Relaxed structures from a DFT study of gaseous InH2F; name: fluorodihydridoindium

They can include metastable forms and fragments. An ion may have rearranged or come apart. Learned potentials proposed many of the starting structures.

The neutral form of InH2F (1 F, 2 H and 1 In atoms, singlet), relaxed in ωB97X-D3(BJ):
4
pbc="F F F"
In 0.167 0.08 -0.014
H 0.266 1.038 -1.412
H 1.164 -0.346 1.292
F -1.596 -0.772 0.134

The cation of InH2F (1 F, 2 H and 1 In atoms, charge +1, doublet), relaxed in ωB97X-D3(BJ):
4
pbc="F F F"
In 0.425 0.604 1.289
H -1.35 0.084 -1.525
H 1.636 -0.691 1.087
F -0.711 0.003 -0.851

The anion of InH2F (1 F, 2 H and 1 In atoms, charge -1, doublet), relaxed in ωB97X-D3(BJ):
4
pbc="F F F"
In -0.215 0.446 0.164
H 0.473 0.824 -1.443
H 1.007 0.035 1.404
F -1.265 -1.304 -0.126
